Relaxed structures from a DFT study of these cases:
- the etch step (*Si)2(*SiF)GeF + H(g) → (*Si)(*SiF)GeHF + *Si• (H• breaking the Ge-Si back bond, from the Ge side) on Si0.5Ge0.5(100)-(2×1), with one F on each dimer atom
- the etch step H(g) → H (on its neighbour Si), with the surface's Ge-Si parted (the first reaction of H• near the Ge-Si back bond of (*Si)2(*SiF)GeF) on Si0.5Ge0.5(100)-(2×1), with one F on each dimer atom

They can include metastable forms and reference structures, such as a clean host or a free molecule. Learned potentials proposed many of the starting structures, and made any amorphous part.

A slab (F8Ge28H17Si28, net moment 1 μB), relaxed in r2SCAN+rVV10 with the first 32 atoms held:
81
Lattice="11.0667 0 0 0 11.0667 0 0 0 22.5" pbc="T T F"
H 3.598 0.842 6.015
H 9.121 0.841 6.005
H 4.704 1.916 6.021
H 10.257 1.954 6.036
H 0.807 3.582 6.037
H 6.372 3.599 6.016
H 1.93 4.685 6.029
H 7.483 4.721 6.046
H 9.133 6.326 6.044
H 3.584 6.371 6
H 4.724 7.489 6.036
H 10.237 7.505 6.044
H 0.831 9.102 6.049
H 6.342 9.119 6.042
H 1.928 10.234 6.016
H 7.467 10.225 6.018
Ge 2.767 0 6.959
Ge 8.3 0 6.959
Si 0 2.767 6.959
Ge 5.533 2.767 6.959
Ge 2.767 5.533 6.959
Si 8.3 5.533 6.959
Si 0 8.3 6.959
Si 5.533 8.3 6.959
Si 1.383 1.383 8.343
Ge 6.917 1.383 8.343
Si 4.15 4.15 8.343
Ge 9.683 4.15 8.343
Si 1.383 6.917 8.343
Si 6.917 6.917 8.343
Ge 4.15 9.683 8.343
Ge 9.683 9.683 8.343
Si 2.728 2.807 9.67
Si 0.044 5.524 9.703
Ge 5.537 5.531 9.73
Si 8.264 8.295 9.686
Si 5.55 11.045 9.711
Ge 0.013 0.024 9.756
Ge 8.317 2.765 9.766
Ge 2.744 8.281 9.767
Ge 4.114 1.376 10.984
Ge 9.647 6.89 11.013
Si 9.731 1.432 11.143
Si 1.382 4.15 11.109
Si 6.926 4.158 11.086
Si 1.354 9.667 11.119
Ge 6.922 9.668 11.15
Ge 4.184 6.927 11.238
Ge 5.505 2.777 12.392
Si 8.3 5.506 12.403
Si 2.783 11.028 12.364
Ge 8.342 0.078 12.523
Si 0.059 2.753 12.502
Ge 10.957 8.31 12.479
Ge 2.709 5.519 12.612
Si 5.597 8.302 12.655
Si 1.48 1.328 13.769
Ge 9.691 4.15 13.832
Si 4.123 9.741 13.835
Ge 6.83 1.395 13.915
Si 7.008 6.795 13.891
Si 9.791 9.866 13.886
Ge 4.175 4.106 13.961
Ge 1.251 6.957 13.992
F 8.78 9.326 15.044
Si 5.021 0.417 15.107
Ge 3.287 2.16 15.091
Ge 7.766 3.306 15.088
Si 6.033 5.05 15.089
Ge 2.25 8.902 15.084
Si 0.559 10.703 15.07
Si 10.621 5.825 15.238
Ge 8.536 6.858 15.71
F 0.169 0.058 16.559
F 0.175 5.222 16.579
F 5.64 5.48 16.581
F 5.404 11.062 16.597
F 2.757 2.501 16.717
F 8.225 2.913 16.725
F 2.706 8.557 16.733
H 8.256 7.653 16.978

A slab (F8Ge28H17Si28), relaxed in r2SCAN+rVV10 with the first 32 atoms held:
81
Lattice="11.0667 0 0 0 11.0667 0 0 0 22.5" pbc="T T F"
H 3.598 0.842 6.015
H 9.121 0.841 6.005
H 4.704 1.916 6.021
H 10.257 1.954 6.036
H 0.807 3.582 6.037
H 6.372 3.599 6.016
H 1.93 4.685 6.029
H 7.483 4.721 6.046
H 9.133 6.326 6.044
H 3.584 6.371 6
H 4.724 7.489 6.036
H 10.237 7.505 6.044
H 0.831 9.102 6.049
H 6.342 9.119 6.042
H 1.928 10.234 6.016
H 7.467 10.225 6.018
Ge 2.767 0 6.959
Ge 8.3 0 6.959
Si 0 2.767 6.959
Ge 5.533 2.767 6.959
Ge 2.767 5.533 6.959
Si 8.3 5.533 6.959
Si 0 8.3 6.959
Si 5.533 8.3 6.959
Si 1.383 1.383 8.343
Ge 6.917 1.383 8.343
Si 4.15 4.15 8.343
Ge 9.683 4.15 8.343
Si 1.383 6.917 8.343
Si 6.917 6.917 8.343
Ge 4.15 9.683 8.343
Ge 9.683 9.683 8.343
Si 2.727 2.804 9.674
Si 0.044 5.52 9.704
Ge 5.551 5.521 9.718
Ge 2.739 8.288 9.725
Si 8.265 8.3 9.685
Si 5.548 11.05 9.713
Ge 0 0.043 9.77
Ge 8.328 2.744 9.791
Ge 4.125 1.391 10.995
Ge 9.669 6.914 11.009
Si 1.359 4.127 11.118
Si 6.95 4.171 11.091
Si 1.401 9.703 11.073
Si 9.712 1.398 11.231
Ge 4.153 6.914 11.163
Ge 6.912 9.663 11.153
Si 2.768 0.004 12.37
Ge 5.55 2.77 12.394
Si 8.294 5.559 12.395
Ge 0.013 8.313 12.394
Si 0.022 2.785 12.57
Ge 2.753 5.48 12.561
Si 5.489 8.315 12.568
Ge 8.329 11.056 12.632
Si 6.741 6.708 13.732
Si 1.435 1.319 13.809
Si 4.118 9.779 13.817
Ge 4.188 4.077 13.94
Ge 9.655 4.254 13.895
Ge 1.356 6.941 13.914
Si 9.862 9.706 13.902
Ge 6.837 1.399 13.962
H 7.695 7.515 14.814
Si 5.012 0.424 15.129
Ge 3.265 2.152 15.092
Ge 7.742 3.342 15.122
Si 5.966 5.045 15.135
Ge 2.276 8.892 15.054
Si 0.554 10.645 15.076
Si 10.707 5.957 15.197
Ge 9.271 7.935 15.385
F 0.167 0 16.564
F 0.083 5.427 16.63
F 5.615 5.558 16.603
F 5.391 11.034 16.608
F 2.776 2.559 16.715
F 2.746 8.497 16.687
F 8.205 2.979 16.762
F 8.976 8.387 17.032

A slab (F8Ge28H17Si28, net moment 1 μB), relaxed in r2SCAN+rVV10 with the first 32 atoms held:
81
Lattice="11.0667 0 0 0 11.0667 0 0 0 22.5" pbc="T T F"
H 3.598 0.842 6.015
H 9.121 0.841 6.005
H 4.704 1.916 6.021
H 10.257 1.954 6.036
H 0.807 3.582 6.037
H 6.372 3.599 6.016
H 1.93 4.685 6.029
H 7.483 4.721 6.046
H 9.133 6.326 6.044
H 3.584 6.371 6
H 4.724 7.489 6.036
H 10.237 7.505 6.044
H 0.831 9.102 6.049
H 6.342 9.119 6.042
H 1.928 10.234 6.016
H 7.467 10.225 6.018
Ge 2.767 0 6.959
Ge 8.3 0 6.959
Si 0 2.767 6.959
Ge 5.533 2.767 6.959
Ge 2.767 5.533 6.959
Si 8.3 5.533 6.959
Si 0 8.3 6.959
Si 5.533 8.3 6.959
Si 1.383 1.383 8.343
Ge 6.917 1.383 8.343
Si 4.15 4.15 8.343
Ge 9.683 4.15 8.343
Si 1.383 6.917 8.343
Si 6.917 6.917 8.343
Ge 4.15 9.683 8.343
Ge 9.683 9.683 8.343
Si 2.727 2.808 9.673
Si 0.049 5.519 9.701
Ge 5.542 5.526 9.722
Ge 2.742 8.287 9.739
Si 8.262 8.303 9.686
Si 5.545 11.056 9.713
Ge 0.003 0.036 9.766
Ge 8.333 2.735 9.792
Ge 4.12 1.393 10.996
Ge 9.678 6.916 10.995
Si 1.367 4.132 11.119
Si 6.942 4.162 11.075
Si 1.391 9.695 11.083
Ge 6.903 9.669 11.148
Si 9.711 1.379 11.228
Ge 4.153 6.914 11.192
Ge 5.541 2.78 12.4
Si 8.299 5.56 12.372
Ge 11.055 8.317 12.422
Si 2.77 11.064 12.372
Si 0.032 2.765 12.547
Ge 2.732 5.497 12.595
Si 5.52 8.319 12.598
Ge 8.327 11.035 12.64
Si 1.423 1.303 13.805
Ge 9.651 4.22 13.839
Si 6.915 6.826 13.765
Si 4.096 9.76 13.835
Ge 6.834 1.399 13.956
Ge 4.212 4.116 13.962
Ge 1.32 6.952 13.96
Si 9.749 9.603 13.955
Si 5.001 0.428 15.122
Ge 3.26 2.169 15.1
Ge 7.761 3.337 15.109
Si 6.056 5.12 15.122
Ge 2.241 8.906 15.108
Si 0.476 10.638 15.096
Si 10.619 5.925 15.18
Ge 9.305 7.918 15.636
F 0.122 0.147 16.536
H 8.08 7.955 16.549
F 0.028 5.334 16.582
F 5.714 5.568 16.612
F 5.376 11.057 16.609
F 2.771 2.549 16.728
F 8.235 2.988 16.75
F 2.787 8.531 16.717
F 10.622 8.501 16.714
